Relaxed structures from a DFT study of interstitial O next to interstitial O in Ga2O3 (C2/m); at a 3-fold site of O

They can include metastable forms, forms that only their symmetry keeps from distorting, and reference structures, such as a clean host or a free molecule. Many lattices were held, and may come from another functional. Learned potentials proposed many of the starting structures, and made any amorphous part.

A supercell with the defect (32 Ga and 50 O atoms, charge +2), relaxed in r2SCAN:
82
Lattice="-7.5171 -1.5199 5.6388 -6.1283 7.5996 -0.0022 -4.7395 -7.5996 -5.6432" pbc="T T T"
O -8.846 -3.042 -5.326
Ga -6.987 -6.115 -4.607
Ga -6.991 -3.078 -4.618
O -5.075 -6.122 -4.267
O -11.163 -1.518 -4.277
Ga -10.178 -3.047 -4.023
Ga -10.158 -0.017 -3.947
O -7.334 -4.589 -3.478
O -7.334 -1.596 -3.451
O -7.34 -7.608 -3.42
O -7.179 1.016 -3.019
O -8.36 2.878 -2.384
O -9.771 2.918 -2.328
O -9.612 -6.074 -2.196
O -9.71 -3.012 -2.249
O -3.499 -1.571 -2.198
O -9.741 0.01 -2.162
Ga -6.808 -4.551 -1.743
Ga -12.962 -3.043 -1.696
Ga -6.842 -1.551 -1.687
Ga -12.999 -0.006 -1.653
O -11.97 -4.558 -1.405
O -5.781 -3.06 -1.45
O -12 -1.517 -1.358
O -11.994 1.519 -1.371
O -5.816 3.046 -1.403
O -5.749 -0.117 -1.284
Ga -6.644 1.451 -1.198
Ga -10.064 -4.509 -1.121
Ga -3.85 -0.019 -1.062
Ga -10.041 -7.583 -1.044
Ga -10.075 -1.538 -1.047
Ga -3.964 -2.943 -0.91
Ga -10.152 1.394 -0.892
O -8.14 -4.461 -0.459
O -14.305 -3.068 -0.395
O -8.162 -1.491 -0.365
O -8.176 4.518 -0.394
O -2.02 -0.007 -0.341
O -14.286 0.036 -0.242
O -8.205 1.474 -0.243
O -10.236 -5.964 0.249
O -10.209 -3.024 0.332
O -4.113 1.517 0.331
O -10.248 3.027 0.295
O -16.318 -1.481 0.399
O -4.058 -1.502 0.395
O -10.264 -0.045 0.407
Ga -14.365 1.737 0.821
Ga -8.289 -2.936 1.009
Ga -14.416 -1.675 0.968
Ga -8.356 0.01 1.122
Ga -8.344 3.036 1.07
Ga -8.311 6.084 1.068
Ga -11.713 -6.081 1.326
O -6.366 -2.987 1.317
O -12.592 -4.525 1.364
O -12.562 -1.57 1.407
O -6.425 0.039 1.406
O -12.567 1.519 1.384
O -6.422 3.014 1.351
Ga -11.504 -3.059 1.67
Ga -5.407 -1.47 1.693
Ga -11.613 -0.026 1.698
Ga -5.379 1.529 1.705
Ga -11.567 3.062 1.655
O -8.546 -4.456 2.109
O -15.534 0.526 2.137
O -8.69 -1.496 2.234
O -8.772 1.54 2.226
O -8.711 4.555 2.181
O -11.077 -0.011 3.441
O -11.074 3.047 3.412
O -11.054 6.103 3.466
Ga -14.341 3.06 3.925
Ga -8.191 -1.503 4.001
Ga -8.238 1.529 3.959
O -7.21 0.031 4.294
O -13.342 4.569 4.268
Ga -11.419 1.53 4.57
Ga -11.45 4.554 4.57
O -9.545 1.51 5.287

A supercell with the defect (32 Ga and 50 O atoms, charge +2), relaxed in HSE06:
82
Lattice="-7.5171 -1.5199 5.6388 -6.1283 7.5996 -0.0022 -4.7395 -7.5996 -5.6432" pbc="T T T"
O -8.843 -3.041 -5.316
Ga -6.984 -6.114 -4.602
Ga -6.988 -3.078 -4.613
O -5.066 -6.118 -4.277
O -11.157 -1.514 -4.282
Ga -10.185 -3.044 -4.027
Ga -10.162 -0.013 -3.946
O -7.303 -4.588 -3.474
O -7.313 -7.607 -3.415
O -7.304 -1.598 -3.444
O -7.208 1.03 -3.023
O -8.353 2.858 -2.4
O -9.736 -3.017 -2.251
O -9.74 2.903 -2.345
O -9.639 -6.075 -2.205
O -3.526 -1.563 -2.201
O -9.765 0.004 -2.159
Ga -6.795 -4.549 -1.74
Ga -12.959 -3.042 -1.692
Ga -6.83 -1.551 -1.679
Ga -12.986 -0.005 -1.649
O -11.98 -4.556 -1.4
O -5.775 -3.06 -1.442
O -12.005 -1.518 -1.353
O -11.992 1.521 -1.368
O -5.822 3.041 -1.394
O -5.756 -0.109 -1.278
Ga -6.651 1.451 -1.205
Ga -10.047 -7.581 -1.051
Ga -10.072 -4.513 -1.128
Ga -3.855 -0.014 -1.064
Ga -10.076 -1.544 -1.048
Ga -3.96 -2.935 -0.904
Ga -10.153 1.387 -0.885
O -8.14 -4.465 -0.473
O -14.31 -3.062 -0.402
O -8.162 -1.5 -0.372
O -8.178 4.521 -0.404
O -14.288 0.044 -0.254
O -2.025 -0.005 -0.349
O -8.202 1.471 -0.242
O -10.238 -5.962 0.243
O -10.211 -3.021 0.343
O -4.107 1.519 0.343
O -10.245 3.025 0.299
O -16.317 -1.48 0.41
O -4.056 -1.505 0.405
O -10.262 -0.041 0.417
Ga -14.358 1.744 0.804
Ga -8.291 -2.934 1.015
Ga -14.421 -1.679 0.969
Ga -8.351 0.012 1.127
Ga -8.338 3.036 1.073
Ga -8.307 6.087 1.073
Ga -11.709 -6.081 1.316
O -6.363 -2.991 1.316
O -6.417 3.017 1.347
O -12.583 -4.531 1.359
O -12.566 -1.564 1.405
O -6.419 0.036 1.402
O -12.565 1.519 1.377
Ga -11.517 -3.055 1.667
Ga -5.415 -1.474 1.69
Ga -11.619 -0.025 1.695
Ga -5.387 1.529 1.697
Ga -11.573 3.06 1.651
O -8.531 -4.461 2.106
O -15.525 0.542 2.147
O -8.665 -1.493 2.237
O -8.748 1.541 2.23
O -8.685 4.556 2.183
O -11.102 -0.008 3.439
O -11.099 3.046 3.409
O -11.082 6.102 3.464
Ga -14.337 3.054 3.923
Ga -8.187 -1.504 4.007
Ga -8.236 1.529 3.963
O -7.218 0.031 4.298
O -13.35 4.565 4.27
Ga -11.422 1.531 4.57
Ga -11.457 4.553 4.567
O -9.549 1.515 5.28

A supercell with the defect (32 Ga and 50 O atoms, charge +2), relaxed in PBEsol:
82
Lattice="-7.5171 -1.5199 5.6388 -6.1283 7.5996 -0.0022 -4.7395 -7.5996 -5.6432" pbc="T T T"
O -8.847 -3.041 -5.327
Ga -6.991 -6.116 -4.603
Ga -6.992 -3.078 -4.614
O -5.077 -6.126 -4.265
O -11.16 -1.518 -4.278
Ga -10.179 -3.047 -4.023
Ga -10.157 -0.017 -3.945
O -7.343 -4.589 -3.477
O -7.34 -1.595 -3.451
O -7.349 -7.611 -3.42
O -7.188 1.007 -3.01
O -8.366 2.891 -2.398
O -9.772 2.903 -2.328
O -9.605 -6.075 -2.197
O -9.705 -3.015 -2.249
O -3.493 -1.573 -2.199
O -9.741 0.005 -2.161
Ga -6.807 -4.55 -1.745
Ga -12.962 -3.044 -1.698
Ga -6.841 -1.547 -1.688
Ga -12.998 -0.008 -1.656
O -5.783 -3.058 -1.453
O -11.973 -4.558 -1.404
O -12.003 -1.519 -1.358
O -12 1.518 -1.371
O -5.816 3.048 -1.407
O -5.75 -0.115 -1.28
Ga -6.641 1.455 -1.195
Ga -10.065 -4.511 -1.124
Ga -10.077 -1.541 -1.05
Ga -3.85 -0.019 -1.067
Ga -10.042 -7.581 -1.046
Ga -3.968 -2.943 -0.908
Ga -10.157 1.392 -0.894
O -8.14 -4.459 -0.46
O -14.305 -3.068 -0.395
O -8.161 -1.49 -0.365
O -8.176 4.517 -0.396
O -2.02 -0.007 -0.342
O -14.284 0.036 -0.241
O -8.205 1.477 -0.242
O -10.236 -5.967 0.248
O -10.209 -3.026 0.333
O -4.115 1.518 0.33
O -10.249 3.027 0.295
O -16.318 -1.48 0.399
O -4.057 -1.502 0.395
O -10.263 -0.046 0.406
Ga -14.354 1.738 0.819
Ga -8.285 -2.933 1.012
Ga -14.412 -1.676 0.969
Ga -8.355 0.012 1.125
Ga -8.343 3.035 1.073
Ga -8.309 6.084 1.07
Ga -11.72 -6.084 1.315
O -6.36 -2.985 1.315
O -12.591 -4.527 1.366
O -12.558 -1.57 1.41
O -6.424 0.038 1.408
O -12.56 1.518 1.387
O -6.42 3.015 1.35
Ga -11.504 -3.061 1.671
Ga -5.406 -1.469 1.695
Ga -11.611 -0.027 1.699
Ga -5.381 1.529 1.705
Ga -11.568 3.063 1.658
O -8.537 -4.454 2.108
O -15.525 0.526 2.134
O -8.697 -1.494 2.235
O -8.78 1.54 2.228
O -8.716 4.555 2.18
O -11.07 -0.01 3.44
O -11.067 3.049 3.413
O -11.048 6.105 3.467
Ga -14.338 3.063 3.925
Ga -8.19 -1.5 4.001
Ga -8.239 1.529 3.958
O -7.212 0.033 4.297
O -13.343 4.572 4.269
Ga -11.419 1.531 4.567
Ga -11.452 4.557 4.569
O -9.545 1.511 5.289

A supercell with the defect (32 Ga and 50 O atoms, charge +2), relaxed in RPBE:
82
Lattice="-7.5171 -1.5199 5.6388 -6.1283 7.5996 -0.0022 -4.7395 -7.5996 -5.6432" pbc="T T T"
O -8.857 -3.041 -5.342
Ga -7.004 -6.118 -4.598
Ga -7.005 -3.075 -4.607
O -11.168 -1.522 -4.265
O -5.091 -6.13 -4.242
Ga -10.173 -3.05 -4.023
Ga -10.152 -0.02 -3.945
O -7.399 -4.589 -3.473
O -7.398 -1.59 -3.45
O -7.4 -7.615 -3.421
O -7.163 1.013 -3
O -8.379 2.887 -2.377
O -9.657 -3.011 -2.258
O -9.796 2.929 -2.33
O -9.55 -6.077 -2.192
O -3.435 -1.585 -2.205
O -9.698 0.011 -2.167
Ga -6.813 -4.55 -1.752
Ga -12.964 -3.046 -1.703
Ga -6.856 -1.54 -1.698
Ga -13.017 -0.011 -1.662
O -5.787 -3.051 -1.471
O -11.96 -4.561 -1.42
O -11.999 -1.517 -1.373
O -12.007 1.513 -1.38
O -5.803 3.056 -1.426
O -5.736 -0.122 -1.293
Ga -6.617 1.458 -1.162
Ga -10.05 -4.507 -1.131
Ga -10.072 -1.537 -1.058
Ga -3.833 -0.026 -1.082
Ga -10.033 -7.583 -1.045
Ga -3.968 -2.949 -0.923
Ga -10.161 1.393 -0.903
O -8.127 -4.453 -0.446
O -14.292 -3.073 -0.385
O -8.154 -1.479 -0.355
O -8.164 4.517 -0.379
O -2.007 -0.009 -0.333
O -14.274 0.029 -0.221
O -8.199 1.475 -0.236
O -10.241 -5.968 0.248
O -10.214 -3.029 0.317
O -4.132 1.518 0.313
O -10.259 3.026 0.283
O -16.326 -1.481 0.387
O -4.066 -1.501 0.38
O -10.278 -0.051 0.396
Ga -14.361 1.735 0.837
Ga -8.287 -2.933 1.013
Ga -14.411 -1.674 0.974
Ga -8.368 0.009 1.129
Ga -8.353 3.034 1.078
Ga -8.318 6.077 1.072
Ga -11.736 -6.084 1.299
O -6.363 -2.983 1.327
O -12.604 -4.52 1.379
O -12.556 -1.581 1.424
O -6.431 0.042 1.425
O -12.564 1.522 1.405
O -6.425 3.009 1.36
Ga -11.486 -3.068 1.674
Ga -5.396 -1.466 1.698
Ga -11.612 -0.029 1.704
Ga -5.366 1.528 1.719
Ga -11.558 3.066 1.662
O -8.579 -4.449 2.115
O -15.549 0.503 2.142
O -8.744 -1.497 2.24
O -8.83 1.539 2.23
O -8.766 4.552 2.186
O -11.018 -0.011 3.432
O -11.013 3.052 3.407
O -10.997 6.108 3.462
Ga -8.244 1.53 3.949
Ga -14.343 3.071 3.926
Ga -8.192 -1.497 3.995
O -7.204 0.036 4.29
O -13.332 4.578 4.258
Ga -11.405 1.533 4.556
Ga -11.439 4.56 4.562
O -9.529 1.507 5.302
